Relaxed surfaces of NdC2O6 (C2/c)

Miller indices refer to the conventional cell with roughly a = 10.4 Å, b = 7.7 Å, c = 6.9 Å, beta = 126.2°. A slab's termination, or an adsorbate's site, needn't be the most stable one. Unless it was free, the lattice is the bulk crystal's, which may come from another functional.

A (111) slab with N added as an adsorbate (12 C, 1 N, 6 Nd and 36 O atoms, net moment 0.8 μB), relaxed in RPBE with the first 36 atoms held:
55
Lattice="6.5735 0 0 1.2361 10.4803 0 0 0 24.9724" pbc="T T F"
O 1.07 1.577 5.305
C 1.406 2.589 5.785
O 3.742 6.717 6.118
O 1.773 3.612 6.237
O 2.4 6.706 6.304
O 5.868 9.918 6.755
O 5.738 6.285 7.076
C 4.521 6.192 7.29
O 3.798 10.025 7.655
C 5.08 9.992 7.789
Nd 1.409 10.145 7.9
O 6.143 1.977 7.994
O 3.834 5.768 8.247
Nd 1.313 5.549 8.342
C 5.756 2.777 8.929
O 6.119 4.046 8.869
O 1.32 7.937 9.044
O 5.671 10.012 8.965
O 5.005 2.455 9.932
O 0.545 0.413 9.993
C 7.184 7.667 10.139
O 6.682 6.472 10.161
O 2.336 4.56 10.306
O 2.551 1.045 10.77
C 1.343 0.696 10.975
Nd 4.915 4.922 11.038
O 7.001 8.482 11.1
Nd 4.834 0.291 11.434
O 3.984 7.212 11.372
C 1.832 4.518 11.498
O 0.625 4.169 11.703
O 0.839 0.653 12.167
C 3.801 8.027 12.333
O 4.303 9.222 12.312
O 4.744 2.759 12.54
O 2.631 4.801 12.48
O 3.088 7.775 13.437
C 4.009 2.428 13.547
O 5.283 5.665 13.509
O 3.678 1.14 13.613
Nd 3.129 10.173 14.098
O 7.209 9.864 14.443
O 3.602 3.213 14.481
Nd 2.988 5.543 14.559
C 5.878 5.695 14.684
O 7.16 5.631 14.818
C 6.446 9.542 15.386
O 5.207 9.439 15.465
O 5.088 5.807 15.719
O 1.405 1.666 16.203
O 1.359 8.061 16.616
C 1.791 2.68 16.66
O 1.963 9.402 16.709
N 7.092 9.237 16.781
O 2.143 3.685 17.145

A (111) slab with N added as an adsorbate (12 C, 1 N, 6 Nd and 36 O atoms, net moment 0.8 μB), relaxed in RPBE with the first 36 atoms held:
55
Lattice="6.5735 0 0 1.2361 10.4803 0 0 0 24.9724" pbc="T T F"
O 1.07 1.577 5.305
C 1.406 2.589 5.785
O 3.742 6.717 6.118
O 1.773 3.612 6.237
O 2.4 6.706 6.304
O 5.868 9.918 6.755
O 5.738 6.285 7.076
C 4.521 6.192 7.29
O 3.798 10.025 7.655
C 5.08 9.992 7.789
Nd 1.409 10.145 7.9
O 6.143 1.977 7.994
O 3.834 5.768 8.247
Nd 1.313 5.549 8.342
C 5.756 2.777 8.929
O 6.119 4.046 8.869
O 1.32 7.937 9.044
O 5.671 10.012 8.965
O 5.005 2.455 9.932
O 0.545 0.413 9.993
C 7.184 7.667 10.139
O 6.682 6.472 10.161
O 2.336 4.56 10.306
O 2.551 1.045 10.77
C 1.343 0.696 10.975
Nd 4.915 4.922 11.038
O 7.001 8.482 11.1
Nd 4.834 0.291 11.434
O 3.984 7.212 11.372
C 1.832 4.518 11.498
O 0.625 4.169 11.703
O 0.839 0.653 12.167
C 3.801 8.027 12.333
O 4.303 9.222 12.312
O 4.744 2.759 12.54
O 2.631 4.801 12.48
O 3.07 7.803 13.42
O 5.296 5.683 13.489
C 4.075 2.376 13.572
O 3.917 1.012 13.677
Nd 3.207 10.224 14.082
O 3.557 3.101 14.476
Nd 3.037 5.583 14.593
C 5.938 5.569 14.644
O 7.221 5.559 14.722
O 7.278 9.572 15.413
O 5.193 5.496 15.703
O 1.02 1.721 15.947
O 3.757 9.265 16.192
C 1.448 2.627 16.572
O 2.937 7.311 16.578
C 7.005 9.554 16.565
N 3.485 8.318 17.061
O 1.858 3.517 17.204
O 6.744 9.549 17.7

A (111) slab (12 C, 6 Nd and 36 O atoms, net moment 1.1 μB), relaxed in RPBE with the first 36 atoms held:
54
Lattice="6.5735 0 0 1.2361 10.4803 0 0 0 24.9724" pbc="T T F"
O 1.07 1.577 5.305
C 1.406 2.589 5.785
O 3.742 6.717 6.118
O 1.773 3.612 6.237
O 2.4 6.706 6.304
O 5.868 9.918 6.755
O 5.738 6.285 7.076
C 4.521 6.192 7.29
O 3.798 10.025 7.655
C 5.08 9.992 7.789
Nd 1.409 10.145 7.9
O 6.143 1.977 7.994
O 3.834 5.768 8.247
Nd 1.313 5.549 8.342
C 5.756 2.777 8.929
O 6.119 4.046 8.869
O 1.32 7.937 9.044
O 5.671 10.012 8.965
O 5.005 2.455 9.932
O 0.545 0.413 9.993
C 7.184 7.667 10.139
O 6.682 6.472 10.161
O 2.336 4.56 10.306
O 2.551 1.045 10.77
C 1.343 0.696 10.975
Nd 4.915 4.922 11.038
O 7.001 8.482 11.1
Nd 4.834 0.291 11.434
O 3.984 7.212 11.372
C 1.832 4.518 11.498
O 0.625 4.169 11.703
O 0.839 0.653 12.167
C 3.801 8.027 12.333
O 4.303 9.222 12.312
O 4.744 2.759 12.54
O 2.631 4.801 12.48
O 3.091 7.757 13.429
C 3.993 2.435 13.542
O 5.318 5.681 13.512
O 3.633 1.165 13.601
Nd 3.1 10.143 14.131
O 7.155 9.927 14.229
O 3.601 3.233 14.477
Nd 3.001 5.548 14.571
C 5.906 5.696 14.689
O 7.188 5.664 14.824
C 6.467 9.496 15.183
O 5.25 9.403 15.396
O 5.117 5.765 15.722
O 2.014 8.978 16.166
O 1.448 1.575 16.271
O 7.245 8.963 16.351
C 1.807 2.608 16.707
O 2.134 3.63 17.173

A (111) slab with H added as an adsorbate (12 C, 1 H, 6 Nd and 36 O atoms, net moment 0.6 μB), relaxed in RPBE with the first 36 atoms held:
55
Lattice="6.5735 0 0 1.2361 10.4803 0 0 0 24.9724" pbc="T T F"
O 1.07 1.577 5.305
C 1.406 2.589 5.785
O 3.742 6.717 6.118
O 1.773 3.612 6.237
O 2.4 6.706 6.304
O 5.868 9.918 6.755
O 5.738 6.285 7.076
C 4.521 6.192 7.29
O 3.798 10.025 7.655
C 5.08 9.992 7.789
Nd 1.409 10.145 7.9
O 6.143 1.977 7.994
O 3.834 5.768 8.247
Nd 1.313 5.549 8.342
C 5.756 2.777 8.929
O 6.119 4.046 8.869
O 1.32 7.937 9.044
O 5.671 10.012 8.965
O 5.005 2.455 9.932
O 0.545 0.413 9.993
C 7.184 7.667 10.139
O 6.682 6.472 10.161
O 2.336 4.56 10.306
O 2.551 1.045 10.77
C 1.343 0.696 10.975
Nd 4.915 4.922 11.038
O 7.001 8.482 11.1
Nd 4.834 0.291 11.434
O 3.984 7.212 11.372
C 1.832 4.518 11.498
O 0.625 4.169 11.703
O 0.839 0.653 12.167
C 3.801 8.027 12.333
O 4.303 9.222 12.312
O 4.744 2.759 12.54
O 2.631 4.801 12.48
O 3.087 7.728 13.413
C 3.997 2.513 13.578
O 3.531 1.31 13.71
O 5.399 5.766 13.795
O 7.133 10.01 14.203
Nd 3.057 10.112 14.186
O 3.717 3.411 14.498
Nd 2.952 5.63 14.529
C 6.01 5.733 14.888
O 7.228 5.56 15.15
C 6.484 9.421 15.131
O 5.234 9.35 15.305
O 2.066 8.737 15.918
O 5.146 5.902 15.99
O 7.198 8.739 16.113
O 1.598 1.575 16.451
H 5.669 6.087 16.79
C 2.008 2.575 16.908
O 2.382 3.573 17.4

A (111) slab (12 C, 6 Nd and 36 O atoms, net moment 1.8 μB), relaxed in RPBE with the first 36 atoms held:
54
Lattice="6.5735 0 0 1.2361 10.4803 0 0 0 24.9724" pbc="T T F"
O 1.07 1.577 5.305
C 1.406 2.589 5.785
O 3.742 6.717 6.118
O 1.773 3.612 6.237
O 2.4 6.706 6.304
O 5.868 9.918 6.755
O 5.738 6.285 7.076
C 4.521 6.192 7.29
O 3.798 10.025 7.655
C 5.08 9.992 7.789
Nd 1.409 10.145 7.9
O 6.143 1.977 7.994
O 3.834 5.768 8.247
Nd 1.313 5.549 8.342
C 5.756 2.777 8.929
O 6.119 4.046 8.869
O 1.32 7.937 9.044
O 5.671 10.012 8.965
O 5.005 2.455 9.932
O 0.545 0.413 9.993
C 7.184 7.667 10.139
O 6.682 6.472 10.161
O 2.336 4.56 10.306
O 2.551 1.045 10.77
C 1.343 0.696 10.975
Nd 4.915 4.922 11.038
O 7.001 8.482 11.1
Nd 4.834 0.291 11.434
O 3.984 7.212 11.372
C 1.832 4.518 11.498
O 0.625 4.169 11.703
O 0.839 0.653 12.167
C 3.801 8.027 12.333
O 4.303 9.222 12.312
O 4.744 2.759 12.54
O 2.631 4.801 12.48
O 3.092 7.757 13.429
C 3.993 2.436 13.543
O 5.314 5.682 13.506
O 3.633 1.165 13.603
Nd 3.099 10.146 14.13
O 7.151 9.921 14.222
O 3.603 3.234 14.477
Nd 3.002 5.548 14.571
C 5.905 5.7 14.681
O 7.188 5.669 14.814
C 6.463 9.498 15.18
O 5.247 9.405 15.394
O 5.118 5.767 15.716
O 1.404 1.609 16.237
O 2.011 8.995 16.171
O 7.242 8.976 16.352
C 1.773 2.632 16.687
O 2.112 3.645 17.165

A (111) slab with C added as an adsorbate (13 C, 6 Nd and 36 O atoms, net moment 0.7 μB), relaxed in RPBE with the first 36 atoms held:
55
Lattice="6.5735 0 0 1.2361 10.4803 0 0 0 24.9724" pbc="T T F"
O 1.07 1.577 5.305
C 1.406 2.589 5.785
O 3.742 6.717 6.118
O 1.773 3.612 6.237
O 2.4 6.706 6.304
O 5.868 9.918 6.755
O 5.738 6.285 7.076
C 4.521 6.192 7.29
O 3.798 10.025 7.655
C 5.08 9.992 7.789
Nd 1.409 10.145 7.9
O 6.143 1.977 7.994
O 3.834 5.768 8.247
Nd 1.313 5.549 8.342
C 5.756 2.777 8.929
O 6.119 4.046 8.869
O 1.32 7.937 9.044
O 5.671 10.012 8.965
O 5.005 2.455 9.932
O 0.545 0.413 9.993
C 7.184 7.667 10.139
O 6.682 6.472 10.161
O 2.336 4.56 10.306
O 2.551 1.045 10.77
C 1.343 0.696 10.975
Nd 4.915 4.922 11.038
O 7.001 8.482 11.1
Nd 4.834 0.291 11.434
O 3.984 7.212 11.372
C 1.832 4.518 11.498
O 0.625 4.169 11.703
O 0.839 0.653 12.167
C 3.801 8.027 12.333
O 4.303 9.222 12.312
O 4.744 2.759 12.54
O 2.631 4.801 12.48
O 2.981 7.806 13.373
O 4.999 5.594 13.509
C 4.209 2.678 13.637
O 2.925 2.309 14
O 6.8 10.402 14.038
Nd 2.778 10.09 14.129
Nd 2.661 5.828 14.587
C 5.602 5.889 14.644
O 6.888 5.91 14.741
O 4.556 3.155 14.867
C 6.133 9.95 15.044
O 4.886 10.078 15.23
C 3.195 2.953 15.278
O 4.819 6.151 15.649
O 1.626 9.155 15.846
O 6.765 9.284 16.037
O 2.091 6.11 17.348
C 1.328 6.614 18.095
O 7.166 7.096 18.862

A (111) slab with C added as an adsorbate (13 C, 6 Nd and 36 O atoms, net moment 0.5 μB), relaxed in RPBE with the first 36 atoms held:
55
Lattice="6.5735 0 0 1.2361 10.4803 0 0 0 24.9724" pbc="T T F"
O 1.07 1.577 5.305
C 1.406 2.589 5.785
O 3.742 6.717 6.118
O 1.773 3.612 6.237
O 2.4 6.706 6.304
O 5.868 9.918 6.755
O 5.738 6.285 7.076
C 4.521 6.192 7.29
O 3.798 10.025 7.655
C 5.08 9.992 7.789
Nd 1.409 10.145 7.9
O 6.143 1.977 7.994
O 3.834 5.768 8.247
Nd 1.313 5.549 8.342
C 5.756 2.777 8.929
O 6.119 4.046 8.869
O 1.32 7.937 9.044
O 5.671 10.012 8.965
O 5.005 2.455 9.932
O 0.545 0.413 9.993
C 7.184 7.667 10.139
O 6.682 6.472 10.161
O 2.336 4.56 10.306
O 2.551 1.045 10.77
C 1.343 0.696 10.975
Nd 4.915 4.922 11.038
O 7.001 8.482 11.1
Nd 4.834 0.291 11.434
O 3.984 7.212 11.372
C 1.832 4.518 11.498
O 0.625 4.169 11.703
O 0.839 0.653 12.167
C 3.801 8.027 12.333
O 4.303 9.222 12.312
O 4.744 2.759 12.54
O 2.631 4.801 12.48
O 3.093 7.803 13.455
C 4.091 2.396 13.581
O 5.311 5.671 13.565
O 3.891 1.042 13.701
Nd 3.178 10.277 14.012
O 3.626 3.142 14.51
Nd 2.991 5.522 14.537
C 5.874 5.788 14.745
O 7.162 5.767 14.92
O 0.488 1.782 15.475
O 7.553 9.143 15.588
O 5.052 5.933 15.756
C 6.635 2.299 16.449
O 3.96 9.941 16.404
C 7.261 8.673 16.635
O 6.212 2.813 17.405
C 3.886 10.29 17.579
O 6.972 8.219 17.668
O 4.344 10.409 18.669

A (111) slab with O added as an adsorbate (12 C, 6 Nd and 37 O atoms, net moment 2.3 μB), relaxed in RPBE with the first 36 atoms held:
55
Lattice="6.5735 0 0 1.2361 10.4803 0 0 0 24.9724" pbc="T T F"
O 1.07 1.577 5.305
C 1.406 2.589 5.785
O 3.742 6.717 6.118
O 1.773 3.612 6.237
O 2.4 6.706 6.304
O 5.868 9.918 6.755
O 5.738 6.285 7.076
C 4.521 6.192 7.29
O 3.798 10.025 7.655
C 5.08 9.992 7.789
Nd 1.409 10.145 7.9
O 6.143 1.977 7.994
O 3.834 5.768 8.247
Nd 1.313 5.549 8.342
C 5.756 2.777 8.929
O 6.119 4.046 8.869
O 1.32 7.937 9.044
O 5.671 10.012 8.965
O 5.005 2.455 9.932
O 0.545 0.413 9.993
C 7.184 7.667 10.139
O 6.682 6.472 10.161
O 2.336 4.56 10.306
O 2.551 1.045 10.77
C 1.343 0.696 10.975
Nd 4.915 4.922 11.038
O 7.001 8.482 11.1
Nd 4.834 0.291 11.434
O 3.984 7.212 11.372
C 1.832 4.518 11.498
O 0.625 4.169 11.703
O 0.839 0.653 12.167
C 3.801 8.027 12.333
O 4.303 9.222 12.312
O 4.744 2.759 12.54
O 2.631 4.801 12.48
O 3.092 7.752 13.434
O 3.442 1.269 13.545
C 3.946 2.475 13.527
O 5.337 5.688 13.505
O 6.957 10.035 13.736
Nd 3.02 10.135 14.132
O 3.648 3.29 14.488
Nd 2.995 5.56 14.579
C 5.915 5.709 14.682
O 7.193 5.634 14.829
C 6.623 9.653 14.944
O 5.397 9.516 15.288
O 5.126 5.819 15.708
O 7.626 9.445 15.74
O 1.743 1.382 16.406
C 2.044 2.423 16.864
O 2.313 3.453 17.35
O 2.496 6.893 17.569
O 1.533 7.071 18.301

A (111) slab with O added as an adsorbate (12 C, 6 Nd and 37 O atoms, net moment 2.3 μB), relaxed in RPBE with the first 36 atoms held:
55
Lattice="6.5735 0 0 1.2361 10.4803 0 0 0 24.9724" pbc="T T F"
O 1.07 1.577 5.305
C 1.406 2.589 5.785
O 3.742 6.717 6.118
O 1.773 3.612 6.237
O 2.4 6.706 6.304
O 5.868 9.918 6.755
O 5.738 6.285 7.076
C 4.521 6.192 7.29
O 3.798 10.025 7.655
C 5.08 9.992 7.789
Nd 1.409 10.145 7.9
O 6.143 1.977 7.994
O 3.834 5.768 8.247
Nd 1.313 5.549 8.342
C 5.756 2.777 8.929
O 6.119 4.046 8.869
O 1.32 7.937 9.044
O 5.671 10.012 8.965
O 5.005 2.455 9.932
O 0.545 0.413 9.993
C 7.184 7.667 10.139
O 6.682 6.472 10.161
O 2.336 4.56 10.306
O 2.551 1.045 10.77
C 1.343 0.696 10.975
Nd 4.915 4.922 11.038
O 7.001 8.482 11.1
Nd 4.834 0.291 11.434
O 3.984 7.212 11.372
C 1.832 4.518 11.498
O 0.625 4.169 11.703
O 0.839 0.653 12.167
C 3.801 8.027 12.333
O 4.303 9.222 12.312
O 4.744 2.759 12.54
O 2.631 4.801 12.48
O 3.089 7.753 13.433
O 3.446 1.268 13.547
C 3.946 2.475 13.527
O 5.332 5.691 13.51
O 6.965 10.042 13.742
Nd 3.021 10.135 14.133
O 3.644 3.291 14.485
Nd 2.982 5.559 14.575
C 5.902 5.727 14.69
O 7.18 5.66 14.845
C 6.632 9.64 14.944
O 5.406 9.51 15.289
O 5.103 5.839 15.709
O 7.637 9.408 15.731
O 1.685 1.466 16.373
C 1.97 2.529 16.786
O 2.223 3.583 17.228
O 1.783 9.935 19.275
O 7.228 9.493 19.443

A (111) slab with CO added as an adsorbate (13 C, 6 Nd and 37 O atoms, net moment 1.8 μB), relaxed in RPBE with the first 36 atoms held:
56
Lattice="6.5735 0 0 1.2361 10.4803 0 0 0 24.9724" pbc="T T F"
O 1.07 1.577 5.305
C 1.406 2.589 5.785
O 3.742 6.717 6.118
O 1.773 3.612 6.237
O 2.4 6.706 6.304
O 5.868 9.918 6.755
O 5.738 6.285 7.076
C 4.521 6.192 7.29
O 3.798 10.025 7.655
C 5.08 9.992 7.789
Nd 1.409 10.145 7.9
O 6.143 1.977 7.994
O 3.834 5.768 8.247
Nd 1.313 5.549 8.342
C 5.756 2.777 8.929
O 6.119 4.046 8.869
O 1.32 7.937 9.044
O 5.671 10.012 8.965
O 5.005 2.455 9.932
O 0.545 0.413 9.993
C 7.184 7.667 10.139
O 6.682 6.472 10.161
O 2.336 4.56 10.306
O 2.551 1.045 10.77
C 1.343 0.696 10.975
Nd 4.915 4.922 11.038
O 7.001 8.482 11.1
Nd 4.834 0.291 11.434
O 3.984 7.212 11.372
C 1.832 4.518 11.498
O 0.625 4.169 11.703
O 0.839 0.653 12.167
C 3.801 8.027 12.333
O 4.303 9.222 12.312
O 4.744 2.759 12.54
O 2.631 4.801 12.48
O 3.099 7.759 13.435
O 5.318 5.693 13.491
O 3.625 1.178 13.612
C 4.003 2.444 13.553
Nd 3.102 10.157 14.124
O 7.149 9.908 14.195
O 3.641 3.243 14.496
Nd 3.018 5.532 14.589
C 5.93 5.743 14.652
O 7.211 5.748 14.76
C 6.468 9.576 15.195
O 5.25 9.453 15.402
O 5.166 5.804 15.703
O 2.021 9.335 16.267
O 6.757 2.321 16.418
O 7.241 9.259 16.427
C 5.883 2.601 17.153
C 2.418 5.746 17.552
O 5.02 2.871 17.899
O 2.141 5.84 18.649

A (11-1) slab (12 C, 6 Nd and 36 O atoms, net moment 6 μB), relaxed in r2SCAN with the first 28 atoms held:
54
Lattice="6.3958 0 0 -1.2978 6.6545 0 0 0 31.8358" pbc="T T F"
O 2.539 2.073 12.053
O 2.118 5.933 12.072
O -0.638 4.887 12.797
C 2.683 5.931 13.221
O 4.939 2.883 13.278
O 4.693 0.297 13.521
C -0.744 3.904 13.578
O 2.577 4.948 14.001
O 0.698 1.107 14.746
O -0.179 3.902 14.726
C 1.877 1.267 15.158
O 2.403 2.432 15.25
O 2.619 0.27 15.46
Nd 4.872 1.738 15.597
Nd 1.602 4.623 16.238
O 3.854 6.091 16.376
O 4.071 3.929 16.586
C 4.596 5.094 16.678
O 0.257 2.459 17.109
O -0.62 5.254 17.09
O 3.897 1.413 17.834
C 0.821 2.457 18.258
O 1.78 6.064 18.315
C 3.791 0.431 18.615
O 1.534 3.478 18.558
O 0.715 1.474 19.039
O 4.355 0.428 19.764
O 3.935 4.288 19.783
O 3.19 0.836 7.358
C 2.729 0.409 8.471
O 0.492 6.227 8.463
O 3.253 0.866 9.536
O 2.59 4.44 9.782
C 3.8 4.643 10.064
O 4.642 3.67 10.204
O 4.27 5.833 10.209
Nd 0.355 5.174 10.66
Nd 4.78 1.414 11.291
O 0.596 2.841 11.255
O 0.885 0.7 11.452
C 1.389 1.878 11.588
C 5.085 4.483 20.248
O -0.807 5.661 20.384
Nd 1.694 4.947 20.545
O -0.518 3.52 20.581
Nd 6.118 1.188 21.175
O 2.203 0.528 21.627
O 1.832 2.692 21.632
C 2.674 1.718 21.772
O 3.884 1.921 22.054
O 3.221 5.495 22.299
O 5.981 0.134 23.372
C 3.745 5.952 23.365
O 3.284 5.525 24.478

A (10-1) slab (16 C, 8 Nd and 48 O atoms, net moment 8 μB), relaxed in r2SCAN with the first 24 atoms held:
72
Lattice="7.616 0 0 0 8.3828 0 0 0 28.2233" pbc="T T F"
O 6.959 2.686 11.944
O 4.465 6.878 11.944
Nd 6.197 0.151 12.433
Nd 5.228 4.342 12.433
O 4.465 1.807 12.922
O 6.959 5.998 12.922
C 3.368 2.148 13.486
C 0.44 6.339 13.486
O 2.467 1.303 13.732
O 3.211 3.392 13.747
O 1.341 5.495 13.732
O 0.597 7.583 13.747
O 7.019 1.403 14.476
O 6.275 3.492 14.492
O 4.405 5.595 14.476
O 5.149 7.683 14.492
C 7.176 2.647 14.738
C 4.248 6.839 14.738
O 0.657 2.988 15.302
O 3.151 7.18 15.302
Nd 1.419 0.453 15.791
Nd 2.389 4.644 15.791
O 3.151 2.109 16.28
O 0.657 6.3 16.28
O 6.866 2.852 6.428
O 4.558 7.044 6.428
C 0.185 2.501 7.226
C 3.623 6.692 7.226
O 1.148 3.303 7.376
O 2.66 7.494 7.376
O 0.078 1.384 7.805
O 3.73 5.575 7.805
Nd 2.506 4.082 9.171
Nd 1.302 8.273 9.171
O 3.131 1.598 9.258
O 0.677 5.789 9.258
C 4.181 1.799 10.002
C 7.243 5.99 10.002
O 4.975 0.884 10.321
O 6.449 5.076 10.321
O 4.375 3.023 10.371
O 7.049 7.215 10.371
O 1.13 3.19 10.747
O 2.678 7.382 10.747
O 0.531 1.079 11.086
O 3.277 5.27 11.086
C 0.346 2.347 11.248
C 3.462 6.539 11.248
C 4.154 2.448 16.975
C 7.27 6.639 16.975
O 4.339 3.716 17.137
O 7.085 7.908 17.137
O 4.939 1.605 17.476
O 6.486 5.796 17.476
O 0.567 1.772 17.853
O 1.167 3.911 17.902
O 3.241 5.963 17.853
O 2.641 8.102 17.902
C 0.373 2.996 18.221
C 3.435 7.188 18.221
O 6.939 3.197 18.965
O 4.485 7.388 18.965
Nd 6.314 0.713 19.053
Nd 5.11 4.905 19.053
O 3.886 3.411 20.418
O 7.539 7.603 20.418
O 4.956 1.492 20.848
O 6.468 5.684 20.848
C 3.993 2.294 20.997
C 7.431 6.486 20.997
O 3.058 1.943 21.795
O 0.75 6.134 21.795

A (101) slab (24 C, 12 Nd and 72 O atoms, net moment 4 μB), relaxed in r2SCAN with the first 36 atoms held:
108
Lattice="7.616 0 0 0 15.2285 0 0 0 25.5804" pbc="T T F"
C 0.44 3.373 11.457
C 3.368 10.987 11.457
O 2.467 0.807 11.646
O 4.405 4.597 11.647
O 1.341 8.421 11.646
O 7.019 12.211 11.647
O 4.465 1.759 11.709
O 6.959 9.373 11.709
Nd 2.389 6.204 11.866
Nd 1.419 13.819 11.866
O 6.959 3.036 12.023
O 4.465 10.65 12.023
O 7.019 0.198 12.085
O 1.341 3.988 12.086
O 4.405 7.812 12.085
O 2.467 11.602 12.086
C 3.368 1.422 12.275
C 0.44 9.036 12.275
C 7.176 0.553 13.305
C 4.248 8.167 13.305
O 3.211 1.777 13.496
O 6.275 5.602 13.495
O 0.597 9.392 13.496
O 5.149 13.216 13.495
O 0.657 6.553 13.557
O 3.151 14.168 13.557
Nd 5.228 3.385 13.714
Nd 6.197 10.999 13.714
O 0.657 0.216 13.872
O 6.275 1.168 13.934
O 3.211 4.992 13.933
O 3.151 7.83 13.872
O 5.149 8.782 13.934
O 0.597 12.606 13.933
C 7.176 6.217 14.123
C 4.248 13.831 14.123
O 3.32 3.318 7.054
O 0.488 10.933 7.054
C 4.269 2.654 7.196
C 7.155 10.268 7.196
O 5.192 1.966 7.259
O 6.232 9.58 7.259
O 1.065 1.086 7.397
O 2.743 8.7 7.397
O 2.34 6.525 7.623
O 1.468 14.139 7.623
O 0.293 2.086 7.837
O 3.515 9.7 7.837
O 7.127 5.652 8.167
C 2.876 7.453 8.222
O 4.297 13.266 8.167
C 0.932 15.067 8.222
Nd 1.397 4.372 8.493
Nd 2.411 11.986 8.493
C 7.288 6.394 9.213
C 4.136 14.008 9.213
O 3.429 7.593 9.305
O 0.379 15.208 9.305
O 6.573 7.401 9.433
O 4.851 15.016 9.433
O 4.968 3.509 9.73
O 6.456 11.123 9.73
O 3.176 4.82 9.86
O 0.632 12.435 9.86
O 0.652 6.037 10.012
O 3.156 13.651 10.012
Nd 6.209 1.496 10.238
O 0.571 3.03 10.195
Nd 5.215 9.111 10.238
O 3.237 10.644 10.195
C 4.228 4.273 10.423
C 7.196 11.887 10.423
C 3.388 5.316 15.158
C 0.42 12.93 15.158
Nd 2.401 0.478 15.342
Nd 1.407 8.093 15.342
O 7.045 6.559 15.386
O 4.379 14.173 15.386
O 6.964 3.552 15.568
O 4.46 11.166 15.568
O 4.44 4.769 15.721
O 6.984 12.383 15.721
O 2.648 6.08 15.851
O 1.16 13.695 15.851
O 1.043 2.188 16.148
O 2.765 9.802 16.148
O 4.187 1.996 16.275
O 7.237 9.61 16.275
C 0.328 3.195 16.367
C 3.48 10.809 16.367
Nd 6.219 5.217 17.087
Nd 5.205 12.832 17.087
C 4.74 2.136 17.359
O 0.489 3.937 17.413
C 6.684 9.751 17.359
O 3.319 11.552 17.413
O 7.323 7.503 17.744
O 4.101 15.117 17.744
O 5.276 3.065 17.957
O 6.148 10.679 17.957
O 4.873 0.889 18.183
O 6.551 8.504 18.183
O 1.384 0.009 18.322
O 2.424 7.624 18.322
C 3.347 6.935 18.384
C 0.461 14.55 18.384
O 4.296 6.271 18.527
O 7.128 13.885 18.527

A (001) slab (8 C, 4 Nd and 24 O atoms, net moment 4 μB), relaxed in r2SCAN:
36
Lattice="6.3958 0 0 -1.8612 6.119 0 0 0 26.3105" pbc="T T F"
O 1.971 3.477 7.317
O 2.716 1.478 7.952
C 2.205 2.579 8.208
O -0.781 4.95 8.415
O 3.634 5.688 9.046
C -1.505 5.672 9.171
Nd 1.36 5.581 9.258
O 1.825 3.012 9.357
O 0.949 0.269 10.073
O 3.548 1.289 10.733
O 5.384 2.533 10.745
C 4.24 2.261 11.198
O 1.123 4.566 11.379
Nd 1.189 2.04 11.791
O 3.687 2.958 12.119
C 0.411 4.9 12.413
O 0.142 6.086 12.697
O 0.027 3.914 13.146
O 5.727 1.301 13.164
O 3.752 5.247 13.614
C 5.343 0.315 13.897
O 2.067 2.257 14.191
Nd 4.565 3.174 14.52
O 4.631 0.648 14.932
C 1.514 2.954 15.113
O 0.37 2.682 15.566
O 2.206 3.925 15.577
O 4.805 4.946 16.237
O 3.929 2.203 16.954
C -0.998 5.662 17.139
Nd 2.533 5.753 17.052
O 0.259 5.646 17.264
O 0.14 0.264 17.895
C 3.55 2.636 18.102
O 3.038 3.737 18.358
O 3.784 1.737 18.994
